Relaxed crystal structures

BiSbS (P4/nmm), relaxed in r2SCAN+rVV10:
{"group": "P4/nmm", "origin": 2, "cell": {"a": 4.18, "c": 8.848}, "sites": [["Bi", "2c", 0.25, 0.25, 0.3109], ["Sb", "2a", 0.75, 0.25, 0], ["S", "2c", 0.25, 0.25, 0.6186]]}

BiSbS (P3m1), relaxed in r2SCAN+rVV10:
{"group": "P3m1", "cell": {"a": 4.185, "c": 17.03}, "sites": [["S", "1a", 0, 0, 0], ["Bi", "1b", "1/3", "2/3", 0.1009], ["S", "1c", "2/3", "1/3", 0.1817], ["Bi", "1a", 0, 0, 0.3316], ["Sb", "1b", "1/3", "2/3", 0.4293], ["Sb", "1c", "2/3", "1/3", 0.575], ["Sb", "1a", 0, 0, 0.6668], ["S", "1b", "1/3", "2/3", 0.8172], ["Bi", "1c", "2/3", "1/3", 0.8963]]}

BiSbS (C2/m), relaxed in r2SCAN+rVV10:
{"group": "C2/m", "cell": {"a": 26.434, "b": 4.147, "c": 10.562, "beta": 116.23}, "sites": [["Bi", "4i", 0.2287, 0, 0.8098], ["Bi", "4i", 0.673, 0, 0.433], ["S", "4i", 0.6842, 0, 0.8926], ["S", "4i", 0.1371, 0, 0.5424], ["S", "4i", 0.7718, 0, 0.6685], ["Sb", "4i", 0.5577, 0, 0.119], ["Bi", "4i", 0.1087, 0, 0.0135], ["Sb", "4i", 0.0096, 0, 0.7381], ["Sb", "4i", 0.5522, 0, 0.6264]]}

BiSbS (C2/m), relaxed in r2SCAN+rVV10:
{"group": "C2/m", "cell": {"a": 68.148, "b": 4.141, "c": 10.802, "beta": 89.12}, "sites": [["Sb", "4i", 0.5234, 0, 0.0676], ["Sb", "4i", 0.0372, 0, 0.9024], ["Sb", "4i", 0.0029, 0, 0.7432], ["Sb", "4i", 0.5172, 0, 0.5795], ["Sb", "4i", 0.6041, 0, 0.3544], ["Bi", "4i", 0.1184, 0, 0.1855], ["Sb", "4i", 0.0832, 0, 0.0272], ["Bi", "4i", 0.5992, 0, 0.8597], ["Sb", "4i", 0.5583, 0, 0.2232], ["Sb", "4i", 0.0431, 0, 0.3847], ["Bi", "4i", 0.0779, 0, 0.5452], ["Sb", "4i", 0.5623, 0, 0.7145], ["Bi", "4i", 0.1605, 0, 0.8448], ["Bi", "4i", 0.6404, 0, 0.5393], ["S", "4i", 0.6433, 0, 0.9639], ["S", "4i", 0.1275, 0, 0.6896], ["S", "4i", 0.6767, 0, 0.6573], ["Bi", "4i", 0.6705, 0, 0.1934], ["Bi", "4i", 0.1936, 0, 0.5017], ["S", "4i", 0.1857, 0, 0.0629], ["S", "4i", 0.7022, 0, 0.3283], ["S", "4i", 0.1593, 0, 0.3893], ["Bi", "4i", 0.2494, 0, 0.6752], ["Bi", "4i", 0.7235, 0, 0.963], ["S", "4i", 0.7309, 0, 0.5654], ["S", "4i", 0.2151, 0, 0.808], ["S", "4i", 0.7588, 0, 0.8706]]}

BiSbS (Pmmn), relaxed in r2SCAN+rVV10:
{"group": "Pmmn", "origin": 2, "cell": {"a": 4.005, "b": 4.133, "c": 10.137}, "sites": [["Bi", "2a", 0.25, 0.25, 0.1683], ["Sb", "2a", 0.25, 0.25, 0.465], ["S", "2a", 0.25, 0.25, 0.853]]}

BiSbS (P3m1), relaxed in r2SCAN+rVV10:
{"group": "P3m1", "cell": {"a": 4.178, "c": 17.266}, "sites": [["S", "1a", 0, 0, 0], ["Bi", "1b", "1/3", "2/3", 0.1024], ["S", "1c", "2/3", "1/3", 0.1807], ["Sb", "1a", 0, 0, 0.3286], ["Bi", "1b", "1/3", "2/3", 0.4246], ["Sb", "1c", "2/3", "1/3", 0.5837], ["Sb", "1a", 0, 0, 0.6746], ["S", "1b", "1/3", "2/3", 0.8202], ["Bi", "1c", "2/3", "1/3", 0.8995]]}

BiSbS (P-3m1), relaxed in r2SCAN+rVV10:
{"group": "P-3m1", "cell": {"a": 4.192, "c": 33.835}, "sites": [["Sb", "2d", "2/3", "1/3", 0.023], ["S", "2c", 0, 0, 0.0981], ["Bi", "2d", "1/3", "2/3", 0.1376], ["S", "2d", "2/3", "1/3", 0.19], ["Bi", "2c", 0, 0, 0.2406], ["S", "2d", "1/3", "2/3", 0.2813], ["Bi", "2d", "2/3", "1/3", 0.3555], ["Sb", "2c", 0, 0, 0.4046], ["Sb", "2d", "1/3", "2/3", 0.4769]]}

BiSbS (Cm), relaxed in r2SCAN+rVV10:
{"group": "Cm", "cell": {"a": 89.03, "b": 4.161, "c": 11.038, "beta": 88.14}, "sites": [["Sb", "2a", 0.5174, 0, 0.063], ["Sb", "2a", 0.0284, 0, 0.9049], ["Bi", "2a", 0.0018, 0, 0.7388], ["Sb", "2a", 0.5143, 0, 0.5775], ["Sb", "2a", 0.5777, 0, 0.3274], ["Bi", "2a", 0.0893, 0, 0.1643], ["Sb", "2a", 0.0623, 0, 0.0106], ["Bi", "2a", 0.5749, 0, 0.849], ["Sb", "2a", 0.5456, 0, 0.2233], ["Sb", "2a", 0.0335, 0, 0.3795], ["Bi", "2a", 0.0594, 0, 0.544], ["Sb", "2a", 0.5468, 0, 0.7048], ["Sb", "2a", 0.4843, 0, 0.952], ["Sb", "2a", 0.9727, 0, 0.107], ["Sb", "2a", 0.9991, 0, 0.2651], ["Sb", "2a", 0.4878, 0, 0.4216], ["Sb", "2a", 0.4566, 0, 0.7796], ["Sb", "2a", 0.9679, 0, 0.6209], ["Sb", "2a", 0.9421, 0, 0.4603], ["Sb", "2a", 0.4541, 0, 0.3068], ["Sb", "2a", 0.4251, 0, 0.6663], ["Sb", "2a", 0.914, 0, 0.8223], ["Sb", "2a", 0.9397, 0, 0.9893], ["Sb", "2a", 0.4282, 0, 0.1456], ["Bi", "2a", 0.3631, 0, 0.3952], ["Bi", "2a", 0.852, 0, 0.571], ["Sb", "2a", 0.8805, 0, 0.7028], ["Bi", "2a", 0.369, 0, 0.8662], ["Sb", "2a", 0.3954, 0, 0.4909], ["Sb", "2a", 0.9074, 0, 0.3362], ["Bi", "2a", 0.882, 0, 0.168], ["Sb", "2a", 0.3961, 0, 0.0157], ["Bi", "2a", 0.1219, 0, 0.8262], ["Bi", "2a", 0.6057, 0, 0.5274], ["S", "2a", 0.6089, 0, 0.9423], ["S", "2a", 0.0969, 0, 0.6785], ["S", "2a", 0.6327, 0, 0.6273], ["Bi", "2a", 0.6275, 0, 0.1726], ["Bi", "2a", 0.1456, 0, 0.4701], ["S", "2a", 0.1396, 0, 0.0489], ["S", "2a", 0.6521, 0, 0.3037], ["S", "2a", 0.1192, 0, 0.371], ["Bi", "2a", 0.1872, 0, 0.6509], ["Bi", "2a", 0.6679, 0, 0.9436], ["S", "2a", 0.6738, 0, 0.5424], ["S", "2a", 0.1614, 0, 0.7903], ["S", "2a", 0.6947, 0, 0.8461], ["Bi", "2a", 0.6888, 0, 0.302], ["Bi", "2a", 0.2079, 0, 1.0054], ["S", "2a", 0.2024, 0, 0.4081], ["S", "2a", 0.7146, 0, 0.1593], ["S", "2a", 0.1812, 0, 0.1043], ["Bi", "2a", 0.7513, 0, 0.131], ["Bi", "2a", 0.2704, 0, 0.4178], ["S", "2a", 0.2649, 0, 1.0169], ["S", "2a", 0.777, 0, 0.2606], ["S", "2a", 0.2437, 0, 0.3321], ["Bi", "2a", 0.2494, 0, 0.7843], ["Bi", "2a", 0.7303, 0, 0.4967], ["S", "2a", 0.7359, 0, 0.8985], ["S", "2a", 0.2238, 0, 0.6553], ["S", "2a", 0.7571, 0, 0.583], ["Bi", "2a", 0.8145, 0, 0.273], ["Bi", "2a", 0.3321, 0, 0.981], ["S", "2a", 0.3277, 0, 0.3783], ["S", "2a", 0.8403, 0, 0.1264], ["S", "2a", 0.3052, 0, 0.079], ["Bi", "2a", 0.3116, 0, 0.6194], ["Bi", "2a", 0.793, 0, 0.9191], ["S", "2a", 0.7985, 0, 0.5108], ["S", "2a", 0.2866, 0, 0.7616], ["S", "2a", 0.8198, 0, 0.8158]]}

BiSbS (P3m1), relaxed in r2SCAN:
{"group": "P3m1", "cell": {"a": 4.189, "c": 17.678}, "sites": [["S", "1a", 0, 0, 0], ["Bi", "1b", "1/3", "2/3", 0.0986], ["S", "1c", "2/3", "1/3", 0.1763], ["Bi", "1a", 0, 0, 0.3326], ["Sb", "1b", "1/3", "2/3", 0.4266], ["Sb", "1c", "2/3", "1/3", 0.5731], ["Sb", "1a", 0, 0, 0.6617], ["S", "1b", "1/3", "2/3", 0.8227], ["Bi", "1c", "2/3", "1/3", 0.8988]]}

BiSbS (C2/m), relaxed in r2SCAN:
{"group": "C2/m", "cell": {"a": 69.871, "b": 4.153, "c": 10.896, "beta": 89.98}, "sites": [["Sb", "4i", 0.524, 0, 0.0619], ["Sb", "4i", 0.0374, 0, 0.9003], ["Sb", "4i", 0.0034, 0, 0.7413], ["Sb", "4i", 0.5169, 0, 0.5807], ["Sb", "4i", 0.604, 0, 0.3482], ["Bi", "4i", 0.1176, 0, 0.1818], ["Sb", "4i", 0.0834, 0, 0.018], ["Bi", "4i", 0.5987, 0, 0.8534], ["Sb", "4i", 0.5582, 0, 0.2192], ["Sb", "4i", 0.0434, 0, 0.3767], ["Bi", "4i", 0.0773, 0, 0.5396], ["Sb", "4i", 0.5625, 0, 0.7062], ["Bi", "4i", 0.1599, 0, 0.8384], ["Bi", "4i", 0.6409, 0, 0.5315], ["S", "4i", 0.6435, 0, 0.9544], ["S", "4i", 0.1284, 0, 0.6793], ["S", "4i", 0.6761, 0, 0.6481], ["Bi", "4i", 0.6712, 0, 0.185], ["Bi", "4i", 0.1925, 0, 0.4936], ["S", "4i", 0.1856, 0, 0.0564], ["S", "4i", 0.7016, 0, 0.3253], ["S", "4i", 0.1591, 0, 0.3803], ["Bi", "4i", 0.2484, 0, 0.6736], ["Bi", "4i", 0.7243, 0, 0.961], ["S", "4i", 0.7309, 0, 0.5623], ["S", "4i", 0.2157, 0, 0.8068], ["S", "4i", 0.7585, 0, 0.8713]]}

BiSbS (P-3m1), relaxed in r2SCAN+rVV10:
{"group": "P-3m1", "cell": {"a": 4.189, "c": 67.788}, "sites": [["Bi", "2c", 0, 0, 0.0389], ["Bi", "2c", 0, 0, 0.2925], ["Bi", "2d", "1/3", "2/3", 0.0908], ["Bi", "2d", "1/3", "2/3", 0.3499], ["Bi", "2d", "1/3", "2/3", 0.5988], ["Bi", "2d", "1/3", "2/3", 0.8518], ["Sb", "2c", 0, 0, 0.2088], ["Sb", "2c", 0, 0, 0.4585], ["Sb", "2d", "1/3", "2/3", 0.1727], ["Sb", "2d", "1/3", "2/3", 0.268], ["Sb", "2d", "1/3", "2/3", 0.5185], ["Sb", "2d", "1/3", "2/3", 0.7681], ["S", "2c", 0, 0, 0.1112], ["S", "2c", 0, 0, 0.3753], ["S", "2d", "1/3", "2/3", 0.0196], ["S", "2d", "1/3", "2/3", 0.421], ["S", "2d", "1/3", "2/3", 0.6703], ["S", "2d", "1/3", "2/3", 0.9343]]}
